Relaxed structures from a DFT study of interstitial C at the coincidence interface of B20 CoSi(001) with bcc Ta(110)

They can include metastable forms and reference structures, such as a clean host or a free molecule. Learned potentials proposed many of the starting structures, and made any amorphous part.

A periodic cell (CCo72Si72Ta60), relaxed in r2SCAN with the first 39 atoms held:
205
Lattice="8.7644 0 0 -4.3822 13.1466 0 -0.8282 -0.6811 22.8936" pbc="T T T"
Ta 6.814 1.23 19.333
Ta 3.39 11.872 19.344
Ta 4.036 1.223 19.433
Ta 3.067 3.836 19.439
Ta -1.591 9.248 19.395
Ta 0.177 3.867 19.543
Ta 2.211 6.533 19.49
Ta -0.606 6.578 19.518
Ta 4.35 9.303 19.473
Ta -2.513 11.923 19.539
Ta 1.364 9.167 19.638
Ta 0.454 11.748 19.551
Ta 1.081 1.313 19.651
Ta 6.048 3.891 19.733
Ta 5.11 6.6 19.804
Co 3.717 -0.098 21.542
Co -0.499 -0.012 21.451
Si -1.279 2.252 21.52
Si 2.817 10.682 21.502
Si -1.36 10.786 21.539
Si 2.891 2.192 21.569
Co 3.928 4.419 21.622
Co 3.657 8.494 21.63
Co -0.564 8.584 21.593
Co -0.596 4.449 21.699
Si 6.008 -0.083 21.807
Si -1.608 6.481 21.771
Si 2.978 6.429 21.852
Si -2.849 8.643 21.866
Si 1.578 -0.127 22.225
Co 5.139 2.089 22.169
Si 1.641 4.307 22.166
Co -3.723 10.828 22.197
Co 0.769 2.182 22.435
Si 5.997 4.259 22.443
Co 0.708 6.452 22.447
Si 1.542 8.58 22.363
Co 0.722 10.879 22.38
Co 5.092 6.525 22.614
Co 8.106 1.853 0.708
Co -0.682 10.579 0.746
Si -4.164 12.859 0.734
Co 3.761 1.87 0.766
Co 3.744 10.612 0.788
Si 0.233 12.844 0.823
Si 0.24 4.093 0.911
Si 4.654 4.06 0.86
Co 3.735 6.164 0.942
Si 0.206 8.458 0.904
Co -0.652 6.243 0.955
Si 4.609 8.473 0.978
Si 1.598 1.886 1.619
Si 5.996 1.872 1.55
Si -2.796 10.651 1.577
Si 1.582 10.661 1.633
Co -1.929 12.791 1.644
Co 6.842 4.012 1.747
Si 1.592 6.254 1.714
Co 2.49 12.794 1.684
Co 2.495 4.014 1.756
Si 5.979 6.264 1.783
Co -1.902 8.416 1.816
Co 2.45 8.406 1.762
Co 0.277 0.577 2.931
Co 4.664 0.581 2.946
Si -0.59 2.697 3.03
Si 3.803 2.703 3.045
Co 0.273 9.354 3.012
Co 4.659 9.358 3.033
Si -0.608 11.488 2.992
Si 3.789 11.496 3.008
Co 0.282 4.936 3.057
Co 4.663 4.923 3.054
Si -0.593 7.098 3.127
Si 3.777 7.087 3.112
Si 2.422 0.535 3.809
Si 6.807 0.539 3.815
Co 1.545 2.758 3.91
Co 5.933 2.756 3.914
Si 2.428 4.886 3.907
Si 6.807 4.881 3.914
Si -1.974 9.293 3.884
Si 2.405 9.289 3.869
Co -2.838 11.546 3.87
Co 1.535 11.542 3.874
Co 1.549 7.128 3.961
Co 5.921 7.13 3.977
Co -0.641 10.623 5.149
Co 3.73 10.621 5.148
Co -0.644 1.854 5.189
Co 3.732 1.851 5.186
Co -0.65 6.211 5.242
Co 3.738 6.212 5.248
Si -4.154 12.867 5.195
Si 0.232 12.877 5.195
Si 0.235 4.074 5.285
Si 4.612 4.068 5.294
Si 0.218 8.456 5.25
Si 4.601 8.463 5.253
Si -2.788 10.656 5.985
Si 1.591 10.661 6.008
Co -1.913 12.837 6.047
Co 2.469 12.814 6.049
Si 1.6 1.911 6.064
Si 5.981 1.903 6.054
Si 1.602 6.262 6.105
Si 5.977 6.263 6.126
Co -1.915 8.386 6.118
Co 2.471 8.408 6.1
Co 2.467 4.024 6.169
Co 6.851 4.038 6.156
Co 0.277 0.592 7.342
Co 0.288 9.329 7.345
Co 4.667 9.358 7.341
Si -0.577 11.516 7.328
Co 4.642 0.601 7.357
Co 0.281 4.964 7.431
Co 4.675 4.953 7.444
Si 3.761 11.47 7.387
Si -0.575 2.747 7.488
Si 3.76 2.711 7.53
Si -0.615 7.061 7.533
Si 3.815 7.126 7.499
Co -2.84 11.533 8.121
Si 2.439 0.544 8.224
Si 6.794 0.527 8.189
Si -1.97 9.265 8.206
Si 2.448 9.301 8.189
Co 1.538 11.567 8.192
Co 5.916 2.727 8.301
Si -1.931 4.905 8.331
Si 2.403 4.902 8.33
Co 1.552 7.13 8.316
Co 1.534 2.772 8.394
Co 5.928 7.182 8.412
Co -0.637 10.634 9.39
Si -4.157 12.787 9.525
Co -0.637 1.788 9.572
Co 3.761 6.227 9.62
Si 0.207 8.457 9.641
Co 3.743 10.566 9.598
Co 3.721 1.776 9.757
Si 4.604 4.02 9.757
Co -0.608 6.148 9.837
Si 0.23 12.794 9.868
Si -2.784 10.634 10.138
Si 0.263 3.994 10.203
Si 4.641 8.456 10.233
Si 1.462 10.596 10.21
Co 2.366 8.527 10.347
Co -2.006 12.65 10.288
Co 2.519 12.685 10.35
Si 6.028 1.717 10.392
Co 6.738 3.919 10.434
Si 1.474 1.653 10.453
Co 2.528 4.029 10.535
Si 5.924 6.165 10.458
Si 1.706 6.35 10.506
Co -1.84 8.604 10.562
Ta -0.399 10.815 12.123
Ta 0.091 -0.144 12.256
Ta 4.093 5.223 12.345
Ta -0.815 2.484 12.394
Ta 0.293 7.889 12.357
Ta 5.891 0.072 12.507
Ta 3.013 0.198 12.472
Ta 4.959 2.734 12.481
Ta 3.17 7.769 12.533
C -1.509 9.124 12.51
Ta -3.429 10.271 12.512
Ta 2.494 10.473 12.462
Ta -1.624 5.099 12.562
Ta 2.085 2.714 12.656
Ta 1.121 5.193 12.656
Ta -2.811 7.522 12.682
Ta -1.516 9.196 14.739
Ta 1.058 1.26 14.797
Ta 4.016 1.304 14.84
Ta 6.913 1.298 14.822
Ta 1.385 9.166 14.792
Ta -2.427 11.819 14.769
Ta 0.493 11.791 14.765
Ta 3.43 11.814 14.752
Ta 0.145 3.888 14.909
Ta 6.021 3.903 14.902
Ta 3.129 3.955 14.912
Ta -0.704 6.532 14.889
Ta 2.173 6.544 14.933
Ta 4.272 9.154 14.857
Ta 5.085 6.467 14.995
Ta 2.963 -0.053 17.121
Ta 0.077 -0.015 17.108
Ta 5.854 -0.044 17.084
Ta -3.426 10.501 17.128
Ta -0.518 10.519 17.103
Ta 2.375 10.479 17.136
Ta -0.855 2.581 17.153
Ta 2.059 2.567 17.181
Ta 5.008 2.628 17.212
Ta 1.178 5.246 17.204
Ta -2.602 7.838 17.227
Ta 0.323 7.906 17.198
Ta 3.245 7.879 17.213
Ta -1.723 5.209 17.271
Ta 4.143 5.268 17.288

A periodic cell (CCo72Si72Ta60), relaxed in r2SCAN with the first 39 atoms held:
205
Lattice="8.7644 0 0 -4.3822 13.1466 0 -0.8282 -0.6811 22.8936" pbc="T T T"
Ta 6.814 1.23 19.333
Ta 3.39 11.872 19.344
Ta 4.036 1.223 19.433
Ta 3.067 3.836 19.439
Ta -1.591 9.248 19.395
Ta 0.177 3.867 19.543
Ta 2.211 6.533 19.49
Ta -0.606 6.578 19.518
Ta 4.35 9.303 19.473
Ta -2.513 11.923 19.539
Ta 1.364 9.167 19.638
Ta 0.454 11.748 19.551
Ta 1.081 1.313 19.651
Ta 6.048 3.891 19.733
Ta 5.11 6.6 19.804
Co 3.717 -0.098 21.542
Co -0.499 -0.012 21.451
Si -1.279 2.252 21.52
Si 2.817 10.682 21.502
Si -1.36 10.786 21.539
Si 2.891 2.192 21.569
Co 3.928 4.419 21.622
Co 3.657 8.494 21.63
Co -0.564 8.584 21.593
Co -0.596 4.449 21.699
Si 6.008 -0.083 21.807
Si -1.608 6.481 21.771
Si 2.978 6.429 21.852
Si -2.849 8.643 21.866
Si 1.578 -0.127 22.225
Co 5.139 2.089 22.169
Si 1.641 4.307 22.166
Co -3.723 10.828 22.197
Co 0.769 2.182 22.435
Si 5.997 4.259 22.443
Co 0.708 6.452 22.447
Si 1.542 8.58 22.363
Co 0.722 10.879 22.38
Co 5.092 6.525 22.614
Co 8.105 1.853 0.709
Co -0.684 10.579 0.747
Si -4.165 12.858 0.737
Co 3.759 1.869 0.767
Co 3.742 10.613 0.79
Si 0.231 12.844 0.825
Si 0.238 4.092 0.912
Si 4.652 4.059 0.86
Co 3.732 6.164 0.943
Si 0.204 8.459 0.905
Co -0.654 6.243 0.956
Si 4.607 8.473 0.978
Si 1.595 1.886 1.621
Si 5.994 1.871 1.553
Si -2.798 10.652 1.579
Si 1.579 10.662 1.635
Co -1.932 12.791 1.647
Co 6.84 4.011 1.749
Si 1.589 6.254 1.715
Co 2.487 12.794 1.689
Co 2.492 4.013 1.758
Si 5.976 6.263 1.783
Co -1.905 8.416 1.817
Co 2.448 8.407 1.764
Co 0.273 0.577 2.936
Co 4.659 0.58 2.951
Si -0.593 2.696 3.035
Si 3.8 2.702 3.049
Co 0.27 9.356 3.013
Co 4.654 9.36 3.034
Si -0.612 11.489 2.996
Si 3.785 11.497 3.013
Co 0.278 4.936 3.058
Co 4.66 4.922 3.055
Si -0.597 7.098 3.128
Si 3.773 7.087 3.112
Si 2.417 0.535 3.816
Si 6.802 0.539 3.821
Co 1.541 2.758 3.915
Co 5.929 2.755 3.919
Si 2.423 4.886 3.908
Si 6.804 4.88 3.916
Si -1.979 9.296 3.885
Si 2.402 9.29 3.872
Co -2.844 11.547 3.876
Co 1.531 11.544 3.88
Co 1.545 7.13 3.961
Co 5.915 7.13 3.977
Co -0.65 1.853 5.197
Co 3.727 1.85 5.194
Co -0.653 6.21 5.242
Co 3.731 6.211 5.246
Si 0.216 8.459 5.25
Co -0.649 10.625 5.154
Co 3.725 10.624 5.156
Si -4.161 12.867 5.204
Si 0.226 12.876 5.203
Si 0.229 4.074 5.291
Si 4.608 4.068 5.296
Si 4.595 8.466 5.255
Si -2.798 10.66 5.995
Si 1.586 10.663 6.015
Si 1.593 1.912 6.07
Si 5.975 1.902 6.064
Si 1.594 6.266 6.108
Si 5.973 6.26 6.122
Co -1.918 8.387 6.109
Co 2.465 8.413 6.107
Co -1.922 12.836 6.058
Co 2.461 12.813 6.062
Co 2.461 4.026 6.17
Co 6.845 4.036 6.163
Co 0.286 9.332 7.343
Co 4.656 9.358 7.349
Si -0.589 11.513 7.337
Co 0.269 0.593 7.352
Co 4.634 0.598 7.369
Co 0.272 4.966 7.44
Co 4.668 4.956 7.445
Si 3.75 11.468 7.405
Si -0.583 2.748 7.498
Si 3.756 2.714 7.529
Si -0.616 7.067 7.534
Si 3.805 7.124 7.489
Co -2.851 11.528 8.148
Si 2.427 0.542 8.234
Si 6.785 0.526 8.201
Si -1.973 9.263 8.179
Si 2.434 9.312 8.21
Co 1.525 11.558 8.213
Co 5.909 2.729 8.318
Si -1.939 4.905 8.341
Si 2.4 4.91 8.324
Co 1.549 7.142 8.318
Co 1.528 2.778 8.397
Co 5.924 7.17 8.386
Co -0.663 10.612 9.39
Si -4.165 12.794 9.522
Co -0.646 1.791 9.587
Co 3.765 6.242 9.622
Co 3.736 10.567 9.623
Co 3.708 1.789 9.749
Si 0.215 8.468 9.67
Si 4.595 4.03 9.759
Si 0.222 12.808 9.82
Co -0.619 6.168 9.851
Si 4.633 8.424 10.131
Si 0.25 4.008 10.198
Si -2.774 10.581 10.161
Si 1.395 10.621 10.275
Co -2.008 12.653 10.314
Si 6.017 1.716 10.416
Co 2.356 8.543 10.374
Co 2.514 12.68 10.36
Si 1.473 1.687 10.462
Co 6.721 3.935 10.46
Co 2.517 4.061 10.528
Si 5.92 6.203 10.47
Si 1.706 6.349 10.485
Co -1.847 8.533 10.477
Ta 0.139 -0.175 12.23
Ta -0.675 10.531 12.185
C -2.424 11.806 12.3
Ta 3.207 0.355 12.411
Ta -0.788 2.531 12.41
Ta 4.149 5.231 12.358
Ta 0.316 7.813 12.377
Ta -3.689 10.082 12.429
Ta 5.941 0.031 12.515
Ta 5.009 2.753 12.518
Ta 3.206 7.735 12.527
Ta 2.376 10.453 12.526
Ta -1.628 5.145 12.58
Ta -2.599 7.677 12.646
Ta 2.1 2.758 12.659
Ta 1.137 5.214 12.654
Ta -2.435 11.795 14.638
Ta 0.469 11.773 14.743
Ta 1.096 1.269 14.799
Ta 6.947 1.302 14.82
Ta 1.33 9.135 14.799
Ta -1.554 9.183 14.803
Ta 3.415 11.792 14.761
Ta 4.048 1.316 14.873
Ta 0.172 3.892 14.917
Ta 6.046 3.917 14.927
Ta 3.156 3.959 14.93
Ta -0.688 6.55 14.893
Ta 2.204 6.545 14.939
Ta 5.13 6.503 14.921
Ta 4.245 9.132 14.879
Ta 2.962 -0.056 17.107
Ta 0.083 -0.026 17.093
Ta 5.859 -0.049 17.075
Ta -3.44 10.504 17.123
Ta -0.543 10.517 17.092
Ta 2.359 10.472 17.138
Ta -0.834 2.574 17.154
Ta 2.076 2.562 17.184
Ta 5.022 2.63 17.229
Ta 1.196 5.244 17.207
Ta -2.612 7.837 17.211
Ta 0.323 7.906 17.199
Ta 3.245 7.874 17.222
Ta -1.711 5.207 17.278
Ta 4.162 5.278 17.278

A periodic cell (CCo72Si72Ta60), relaxed in r2SCAN with the first 39 atoms held:
205
Lattice="8.7644 0 0 -4.3822 13.1466 0 -0.8282 -0.6811 22.8936" pbc="T T T"
Ta 6.814 1.23 19.333
Ta 3.39 11.872 19.344
Ta 4.036 1.223 19.433
Ta 3.067 3.836 19.439
Ta -1.591 9.248 19.395
Ta 0.177 3.867 19.543
Ta 2.211 6.533 19.49
Ta -0.606 6.578 19.518
Ta 4.35 9.303 19.473
Ta -2.513 11.923 19.539
Ta 1.364 9.167 19.638
Ta 0.454 11.748 19.551
Ta 1.081 1.313 19.651
Ta 6.048 3.891 19.733
Ta 5.11 6.6 19.804
Co 3.717 -0.098 21.542
Co -0.499 -0.012 21.451
Si -1.279 2.252 21.52
Si 2.817 10.682 21.502
Si -1.36 10.786 21.539
Si 2.891 2.192 21.569
Co 3.928 4.419 21.622
Co 3.657 8.494 21.63
Co -0.564 8.584 21.593
Co -0.596 4.449 21.699
Si 6.008 -0.083 21.807
Si -1.608 6.481 21.771
Si 2.978 6.429 21.852
Si -2.849 8.643 21.866
Si 1.578 -0.127 22.225
Co 5.139 2.089 22.169
Si 1.641 4.307 22.166
Co -3.723 10.828 22.197
Co 0.769 2.182 22.435
Si 5.997 4.259 22.443
Co 0.708 6.452 22.447
Si 1.542 8.58 22.363
Co 0.722 10.879 22.38
Co 5.092 6.525 22.614
Co 8.107 1.854 0.706
Co -0.681 10.579 0.744
Si -4.163 12.859 0.732
Co 3.761 1.87 0.764
Co 3.745 10.612 0.786
Si 0.234 12.845 0.821
Si 0.24 4.093 0.909
Si 4.655 4.059 0.857
Co 3.735 6.163 0.94
Si 0.206 8.458 0.901
Co -0.651 6.243 0.953
Si 4.609 8.473 0.974
Si 5.997 1.872 1.548
Si 1.6 1.887 1.617
Si -2.795 10.651 1.572
Si 1.583 10.662 1.63
Co -1.928 12.792 1.64
Co 6.843 4.012 1.744
Si 1.592 6.253 1.711
Co 2.491 12.795 1.68
Co 2.495 4.013 1.753
Si 5.98 6.262 1.779
Co -1.901 8.416 1.811
Co 2.451 8.406 1.757
Co 0.279 0.578 2.928
Co 4.665 0.581 2.943
Si -0.588 2.697 3.027
Si 3.805 2.702 3.042
Co 4.665 4.921 3.049
Co 0.274 9.354 3.006
Co 4.659 9.358 3.026
Si -0.607 11.489 2.986
Si 3.791 11.498 3.002
Co 0.283 4.935 3.053
Si -0.593 7.097 3.122
Si 3.777 7.086 3.105
Si 2.424 0.535 3.806
Si 6.809 0.54 3.81
Co 1.547 2.758 3.907
Co 5.935 2.755 3.909
Si 2.428 4.885 3.901
Si 6.81 4.88 3.909
Si -1.973 9.294 3.875
Si 2.407 9.289 3.861
Co -2.837 11.547 3.861
Co 1.537 11.543 3.866
Co 1.55 7.128 3.954
Co 5.921 7.128 3.968
Co -0.641 10.625 5.14
Co 3.731 10.624 5.138
Co -0.638 1.855 5.186
Co 3.737 1.85 5.185
Co -0.645 6.208 5.236
Co 3.736 6.209 5.237
Si 0.221 8.458 5.241
Si 4.6 8.463 5.239
Si -4.151 12.868 5.189
Si 0.235 12.876 5.189
Si 0.238 4.074 5.284
Si 4.615 4.068 5.287
Si 5.986 1.903 6.049
Si -2.789 10.659 5.976
Si 1.594 10.658 5.993
Co -1.912 12.836 6.041
Co 2.474 12.817 6.04
Si 1.603 1.91 6.059
Si 1.601 6.262 6.101
Si 5.979 6.261 6.111
Co -1.912 8.386 6.096
Co 2.47 8.409 6.089
Co 2.468 4.026 6.162
Co 6.855 4.038 6.152
Co 0.285 0.585 7.34
Co 0.291 9.332 7.333
Co 4.662 9.358 7.319
Si -0.585 11.509 7.32
Co 4.646 0.597 7.356
Co 0.283 4.963 7.44
Co 4.674 4.956 7.434
Si 3.767 11.469 7.38
Si -0.571 2.743 7.484
Si 3.767 2.717 7.518
Si -0.609 7.073 7.521
Si 3.81 7.123 7.48
Co -2.84 11.526 8.128
Si 2.436 0.541 8.216
Si 6.808 0.525 8.178
Si -1.977 9.266 8.167
Si 2.448 9.297 8.188
Co 1.548 11.547 8.161
Co 5.927 2.741 8.293
Si -1.936 4.914 8.322
Si 2.412 4.905 8.32
Co 1.557 7.142 8.31
Co 1.539 2.77 8.387
Co 5.922 7.17 8.366
Co -0.658 10.613 9.383
Si -4.148 12.769 9.55
Co -0.627 1.78 9.574
Co 3.768 6.236 9.611
Co 3.742 10.556 9.585
Co 3.723 1.795 9.728
Si 0.213 8.461 9.67
Si 0.241 12.825 9.694
Si 4.613 4.035 9.756
Co -0.603 6.172 9.802
Si 0.272 4.019 10.102
Si 4.62 8.451 10.199
Si -2.78 10.597 10.158
Si 1.419 10.61 10.194
Co -1.968 12.635 10.28
Co 2.504 12.68 10.326
Si 6.022 1.752 10.365
Co 6.753 3.962 10.443
Co -1.87 8.499 10.441
Co 2.353 8.544 10.372
Si 1.497 1.653 10.456
Co 2.53 4.033 10.535
Si 5.931 6.227 10.459
Si 1.715 6.341 10.481
Ta -0.8 10.279 12.182
Ta 0.158 -0.088 12.268
Ta 4.139 5.266 12.342
Ta -0.747 2.551 12.372
Ta 0.306 7.763 12.369
Ta 3.142 0.061 12.457
Ta 6.108 0.256 12.515
Ta 4.983 2.784 12.472
Ta 3.185 7.789 12.534
Ta -3.612 10.307 12.49
Ta 2.276 10.551 12.5
Ta -1.636 5.175 12.57
Ta 1.155 5.172 12.637
Ta -2.68 7.738 12.642
Ta 2.159 2.687 12.659
C 0.441 11.837 12.67
Ta 1.098 1.269 14.8
Ta 1.313 9.125 14.804
Ta -1.591 9.168 14.837
Ta -2.474 11.791 14.767
Ta 0.447 11.759 14.798
Ta 3.413 11.827 14.789
Ta 4.029 1.329 14.854
Ta 6.971 1.356 14.883
Ta 0.176 3.901 14.9
Ta 6.039 3.94 14.908
Ta 3.158 3.961 14.91
Ta -0.696 6.55 14.888
Ta 2.197 6.546 14.923
Ta 5.116 6.521 14.912
Ta 4.229 9.165 14.854
Ta 2.965 -0.056 17.127
Ta 0.077 0 17.114
Ta 5.853 -0.036 17.107
Ta -3.46 10.504 17.134
Ta -0.558 10.493 17.131
Ta -0.839 2.602 17.164
Ta 2.078 2.572 17.18
Ta 5.018 2.643 17.217
Ta 1.194 5.244 17.2
Ta -2.619 7.834 17.22
Ta 0.318 7.89 17.203
Ta 3.239 7.875 17.212
Ta 2.347 10.471 17.153
Ta -1.714 5.218 17.27
Ta 4.156 5.285 17.273

A periodic cell (CCo72Si72Ta60), relaxed in r2SCAN with the first 39 atoms held:
205
Lattice="8.7644 0 0 -4.3822 13.1466 0 -0.8282 -0.6811 22.8936" pbc="T T T"
Ta 6.814 1.23 19.333
Ta 3.39 11.872 19.344
Ta 4.036 1.223 19.433
Ta 3.067 3.836 19.439
Ta -1.591 9.248 19.395
Ta 0.177 3.867 19.543
Ta 2.211 6.533 19.49
Ta -0.606 6.578 19.518
Ta 4.35 9.303 19.473
Ta -2.513 11.923 19.539
Ta 1.364 9.167 19.638
Ta 0.454 11.748 19.551
Ta 1.081 1.313 19.651
Ta 6.048 3.891 19.733
Ta 5.11 6.6 19.804
Co 3.717 -0.098 21.542
Co -0.499 -0.012 21.451
Si -1.279 2.252 21.52
Si 2.817 10.682 21.502
Si -1.36 10.786 21.539
Si 2.891 2.192 21.569
Co 3.928 4.419 21.622
Co 3.657 8.494 21.63
Co -0.564 8.584 21.593
Co -0.596 4.449 21.699
Si 6.008 -0.083 21.807
Si -1.608 6.481 21.771
Si 2.978 6.429 21.852
Si -2.849 8.643 21.866
Si 1.578 -0.127 22.225
Co 5.139 2.089 22.169
Si 1.641 4.307 22.166
Co -3.723 10.828 22.197
Co 0.769 2.182 22.435
Si 5.997 4.259 22.443
Co 0.708 6.452 22.447
Si 1.542 8.58 22.363
Co 0.722 10.879 22.38
Co 5.092 6.525 22.614
Co 8.105 1.853 0.708
Co -0.684 10.578 0.745
Si -4.165 12.859 0.734
Co 3.759 1.869 0.766
Co 3.742 10.612 0.787
Si 0.232 12.844 0.823
Si 0.238 4.092 0.911
Si 4.652 4.059 0.86
Co 3.732 6.163 0.942
Si 0.204 8.457 0.903
Co -0.653 6.243 0.956
Si 4.606 8.471 0.977
Si 1.596 1.886 1.619
Si 5.994 1.872 1.551
Si -2.798 10.651 1.575
Si 1.58 10.661 1.633
Co -1.931 12.791 1.643
Co 6.84 4.011 1.748
Si 1.589 6.253 1.715
Co 2.487 12.795 1.684
Co 2.492 4.013 1.757
Si 5.976 6.262 1.782
Co -1.904 8.414 1.815
Co 2.447 8.405 1.761
Co 0.274 0.578 2.931
Co 4.66 0.581 2.946
Si -0.593 2.697 3.032
Si 3.8 2.702 3.047
Co 0.271 9.354 3.01
Co 4.654 9.357 3.03
Si -0.611 11.488 2.99
Si 3.786 11.497 3.006
Co 0.279 4.935 3.058
Co 4.659 4.921 3.054
Si -0.597 7.096 3.127
Si 3.772 7.084 3.11
Si 2.419 0.534 3.81
Si 6.803 0.539 3.815
Co 1.542 2.757 3.913
Co 5.929 2.755 3.916
Si 2.422 4.884 3.909
Si 6.804 4.879 3.916
Si -1.979 9.293 3.879
Si 2.401 9.287 3.868
Co -2.842 11.547 3.865
Co 1.531 11.544 3.873
Co 1.546 7.127 3.963
Co 5.914 7.125 3.974
Co -0.645 10.623 5.145
Co 3.722 10.625 5.141
Co 3.729 1.848 5.19
Co -0.647 1.853 5.192
Co -0.649 6.208 5.244
Co 3.728 6.209 5.248
Si 0.219 8.457 5.246
Si 4.59 8.461 5.246
Si -4.157 12.867 5.196
Si 0.228 12.876 5.197
Si 0.233 4.072 5.291
Si 4.605 4.066 5.294
Si -2.797 10.657 5.977
Si 1.589 10.66 6.005
Co -1.919 12.834 6.049
Co 2.465 12.818 6.049
Si 1.599 1.905 6.067
Si 5.974 1.901 6.058
Si 1.597 6.265 6.116
Si 5.97 6.258 6.12
Co -1.919 8.384 6.095
Co 2.463 8.409 6.109
Co 2.462 4.023 6.175
Co 6.846 4.034 6.158
Co 0.279 0.587 7.347
Co 0.287 9.329 7.339
Co 4.652 9.36 7.319
Si -0.588 11.51 7.325
Co 4.631 0.598 7.368
Co 0.284 4.959 7.448
Co 4.66 4.952 7.442
Si 3.753 11.467 7.384
Si -0.578 2.74 7.486
Si 3.754 2.705 7.537
Si -0.612 7.065 7.516
Si 3.809 7.129 7.502
Co -2.853 11.522 8.124
Si 2.433 0.52 8.245
Si 6.795 0.537 8.183
Si -1.978 9.254 8.159
Si 2.437 9.291 8.229
Co 1.532 11.575 8.177
Co 5.91 2.733 8.309
Si -1.955 4.901 8.326
Si 2.407 4.901 8.333
Co 1.555 7.147 8.348
Co 1.535 2.757 8.392
Co 5.922 7.162 8.371
Co -0.656 10.614 9.383
Si -4.16 12.768 9.547
Co -0.629 1.787 9.578
Co 3.762 6.232 9.627
Si 0.166 8.469 9.625
Co 3.721 10.56 9.607
Co 3.711 1.766 9.78
Si 4.6 4.029 9.764
Co -0.631 6.16 9.761
Si 0.206 12.801 9.832
Si 0.255 4.009 10.094
Si -2.792 10.533 10.103
Si 1.429 10.685 10.205
Co -2.024 12.567 10.331
Co 2.51 12.713 10.332
Si 6.035 1.74 10.393
Si 4.551 8.482 10.408
Si 1.482 1.643 10.454
Co 6.734 3.948 10.457
Co 2.517 4.021 10.533
Si 5.925 6.239 10.474
Si 1.715 6.311 10.509
Co -1.897 8.513 10.46
Co 2.239 8.584 10.466
Ta -0.477 10.415 12.194
Ta 0.122 -0.039 12.275
Ta 4.125 5.245 12.346
Ta 0.098 7.574 12.274
Ta -0.806 2.543 12.392
C 1.4 9.127 12.441
Ta 2.671 10.759 12.382
Ta 3.041 0.08 12.489
Ta 5.856 0.118 12.496
Ta 4.973 2.753 12.498
Ta -3.384 10.405 12.518
Ta -1.669 5.152 12.587
Ta 3.196 7.782 12.623
Ta 2.134 2.655 12.662
Ta 1.16 5.091 12.653
Ta -2.717 7.734 12.668
Ta 1.347 9.162 14.698
Ta 1.069 1.263 14.811
Ta 4.027 1.29 14.832
Ta 6.919 1.322 14.819
Ta -1.54 9.178 14.809
Ta -2.4 11.812 14.778
Ta 0.5 11.787 14.754
Ta 3.448 11.858 14.8
Ta 0.151 3.887 14.921
Ta 6.019 3.924 14.924
Ta 3.135 3.951 14.912
Ta -0.725 6.527 14.91
Ta 2.182 6.532 14.934
Ta 5.095 6.513 14.924
Ta 4.284 9.186 14.874
Ta 2.967 -0.06 17.12
Ta 0.074 -0.006 17.12
Ta 5.855 -0.042 17.083
Ta -3.43 10.507 17.132
Ta -0.51 10.504 17.094
Ta 2.372 10.475 17.131
Ta -0.852 2.592 17.156
Ta 2.064 2.565 17.185
Ta 5.008 2.634 17.215
Ta 1.184 5.248 17.207
Ta -2.609 7.836 17.215
Ta 0.325 7.9 17.197
Ta 3.239 7.883 17.215
Ta -1.726 5.215 17.285
Ta 4.144 5.28 17.276
